Relaxed point defects in C3Si2Be2 (P-4m2)

Each is one defect in a periodic cell, named by the atoms that it adds and removes. Nearby atoms may have rearranged, and its site needn't be the most stable one. Unless it was free, the lattice is the bulk crystal's, which may come from another functional.

One interstitial H atom (Be36C54HSi36, charge +1), loosely relaxed in r2SCAN:
127
Lattice="9.1796 0 0 0 9.1796 0 0 0 13.1463" pbc="T T T"
Si 3.069 1.544 1.072
Si 6.111 1.543 1.073
Si 9.179 1.538 1.077
Si 0 4.598 1.08
Si 3.059 4.595 1.087
Si 6.122 4.596 1.086
Si 0.002 7.663 1.084
Si 3.067 7.654 1.078
Si 6.111 7.654 1.079
C 4.589 1.538 2.18
C 1.538 1.553 2.166
C 7.641 1.553 2.167
C 1.525 4.598 2.183
C 4.59 4.594 2.18
C 7.655 4.599 2.183
C 1.538 7.66 2.182
C 4.589 7.653 2.185
C 7.642 7.66 2.181
Si 1.604 0.036 3.218
Si 7.576 0.036 3.218
Si 4.589 0.007 3.26
Si 1.535 3.071 3.266
Si 4.59 3.067 3.266
Si 7.644 3.07 3.266
Si 1.545 6.12 3.265
Si 4.589 6.12 3.266
Si 7.634 6.12 3.266
H 0 8.028 4.1
C 0 9.128 4.342
C 3.063 0.008 4.418
C 6.115 0.007 4.417
C -0.001 3.025 4.418
C 3.06 3.063 4.418
C 6.119 3.063 4.418
C 0 6.135 4.427
C 3.061 6.121 4.421
C 6.117 6.121 4.421
Be 3.076 7.646 5.35
Be 6.102 7.646 5.35
Be -0.001 1.52 5.417
Be 3.072 1.542 5.354
Be 6.107 1.542 5.354
Be 0 4.582 5.367
Be 3.065 4.587 5.358
Be 6.114 4.587 5.358
Be 1.59 0 5.615
Be 4.589 0.009 5.599
Be 7.588 0 5.615
Be 1.536 3.058 5.594
Be 4.589 3.067 5.597
Be 7.643 3.057 5.594
Be 1.556 6.108 5.599
Be 4.589 6.115 5.599
Be 7.622 6.108 5.599
Be 0 7.589 5.553
C 1.522 1.519 6.558
C 4.589 1.533 6.563
C 7.657 1.519 6.558
C 1.528 4.587 6.566
C 4.589 4.592 6.567
C 7.65 4.587 6.566
C 1.521 7.654 6.572
C 4.589 7.655 6.558
C 7.658 7.654 6.572
Be 3.06 1.53 7.543
Be 6.118 1.531 7.543
Be -0.001 4.589 7.543
Be 3.062 4.588 7.54
Be 6.117 4.588 7.54
Be 3.061 7.649 7.546
Be 6.117 7.649 7.546
Be -0.001 1.531 7.565
Be -0.001 7.656 7.619
Be 1.529 0.004 7.796
Be 4.589 0.003 7.783
Be 7.65 0.004 7.796
Be 1.529 3.067 7.783
Be 4.589 3.061 7.781
Be 7.65 3.067 7.783
Be 1.529 6.114 7.789
Be 4.589 6.119 7.781
Be 7.65 6.114 7.79
C 0 0.002 8.729
C 3.059 0.002 8.716
C 6.12 0.003 8.716
C 0 3.06 8.715
C 3.058 3.06 8.712
C 6.121 3.06 8.712
C 0 6.125 8.723
C 3.059 6.125 8.713
C 6.12 6.124 8.713
Si 0 1.536 9.88
Si 3.061 1.535 9.87
Si 6.118 1.535 9.87
Si -0.001 4.593 9.872
Si 3.06 4.595 9.866
Si 6.119 4.594 9.866
Si -0.001 7.653 9.893
Si 3.062 7.653 9.871
Si 6.117 7.653 9.87
C 4.589 4.596 10.95
C 1.531 1.537 10.956
C 4.589 1.533 10.953
C 7.648 1.537 10.956
C 1.53 4.597 10.951
C 7.648 4.596 10.951
C 1.532 7.653 10.96
C 4.59 7.656 10.954
C 7.646 7.653 10.96
Si 1.535 0.007 12.047
Si 4.589 0.005 12.045
Si 7.645 0.007 12.047
Si 1.532 3.07 12.046
Si 4.59 3.067 12.039
Si 7.646 3.07 12.046
Si 4.59 6.126 12.043
Si 1.533 6.123 12.051
Si 7.646 6.122 12.05
C 0 0.008 13.137
C 3.061 0.008 13.141
C 6.117 0.007 13.14
C 0 3.065 13.138
C 3.064 3.071 13.136
C 6.115 3.071 13.137
C 3.063 6.122 13.142
C 6.116 6.124 13.142
C 9.178 6.132 13.143

One interstitial H atom (Be36C54HSi36, charge -1), loosely relaxed in r2SCAN:
127
Lattice="9.1796 0 0 0 9.1796 0 0 0 13.1463" pbc="T T T"
C 0.007 3.047 0.008
C 0.007 6.134 0.011
Si 0.006 1.477 1.134
Si 3.068 1.534 1.092
Si 6.12 1.538 1.09
Si 0.007 4.59 1.089
Si 3.065 4.591 1.084
Si 6.125 4.593 1.086
Si 3.071 7.645 1.093
Si 6.118 7.639 1.095
Si 0.007 7.704 1.136
H 0.01 0.001 2.193
C 4.595 1.532 2.179
C 1.572 1.571 2.184
C 7.616 1.574 2.181
C 1.54 4.591 2.183
C 4.594 4.587 2.182
C 7.653 4.589 2.18
C 1.574 7.609 2.185
C 7.616 7.608 2.183
C 4.594 7.65 2.185
Si 1.455 0.002 3.219
Si 7.743 0.001 3.214
Si 4.596 0.003 3.276
Si 1.543 3.067 3.268
Si 4.595 3.057 3.273
Si 7.646 3.068 3.267
Si 1.544 6.113 3.269
Si 4.596 6.12 3.27
Si 7.646 6.111 3.267
C 3.058 0 4.415
C 6.134 -0.001 4.414
C 0.005 3.06 4.421
C 3.069 3.065 4.429
C 6.121 3.064 4.428
C 0.004 6.12 4.421
C 3.07 6.115 4.428
C 6.12 6.115 4.428
C 0.006 0 4.481
Be 3.066 1.524 5.349
Be 6.124 1.524 5.348
Be 3.066 7.655 5.349
Be 6.124 7.656 5.348
Be 0.005 1.53 5.371
Be 0.005 4.59 5.356
Be 3.068 4.59 5.364
Be 6.121 4.59 5.364
Be 0.005 7.649 5.372
Be 1.539 0 5.576
Be 4.595 0 5.587
Be 7.65 -0.001 5.573
Be 1.537 3.058 5.596
Be 4.594 3.059 5.6
Be 7.652 3.058 5.596
Be 1.537 6.121 5.596
Be 4.595 6.12 5.6
Be 7.651 6.121 5.596
C 1.537 1.533 6.575
C 4.594 1.531 6.573
C 7.652 1.533 6.574
C 1.535 4.59 6.571
C 4.595 4.59 6.577
C 7.654 4.589 6.572
C 1.537 7.646 6.575
C 4.594 7.648 6.573
C 7.653 7.646 6.574
Be 0.005 1.529 7.54
Be 3.065 1.531 7.535
Be 6.124 1.53 7.534
Be 0.004 4.589 7.54
Be 3.066 4.588 7.543
Be 6.124 4.589 7.544
Be 0.005 7.649 7.541
Be 3.065 7.647 7.536
Be 6.124 7.647 7.535
Be 1.536 0 7.772
Be 4.594 0 7.775
Be 7.654 -0.001 7.771
Be 1.536 3.059 7.779
Be 4.595 3.059 7.78
Be 7.654 3.058 7.778
Be 1.536 6.12 7.779
Be 4.595 6.118 7.78
Be 7.654 6.12 7.779
C 0.005 0 8.717
C 3.065 0 8.717
C 6.124 0 8.715
C 0.005 3.061 8.718
C 3.065 3.062 8.718
C 6.124 3.061 8.718
C 0.005 6.118 8.719
C 3.065 6.117 8.719
C 6.124 6.118 8.719
Si 0.005 1.531 9.868
Si 3.065 1.532 9.865
Si 6.126 1.531 9.865
Si 0.003 4.59 9.872
Si 3.063 4.59 9.871
Si 6.13 4.59 9.868
Si 0.004 7.65 9.869
Si 3.066 7.648 9.865
Si 6.125 7.65 9.865
C 1.539 1.532 10.95
C 7.651 1.535 10.95
C 4.598 4.592 10.947
C 1.539 7.648 10.949
C 7.65 7.646 10.95
C 4.595 1.531 10.951
C 1.533 4.59 10.956
C 7.655 4.59 10.959
C 4.596 7.648 10.953
Si 1.529 0 12.043
Si 4.598 0.001 12.049
Si 7.657 0.001 12.038
Si 4.594 3.064 12.042
Si 4.593 6.116 12.046
Si 1.528 3.057 12.056
Si 7.664 3.058 12.057
Si 1.526 6.123 12.056
Si 7.668 6.123 12.057
C 0.001 0 13.097
C 3.065 -0.001 13.137
C 3.069 3.06 13.136
C 6.12 3.064 13.134
C 3.065 6.121 13.135
C 6.123 6.119 13.13
C 6.128 9.176 13.143
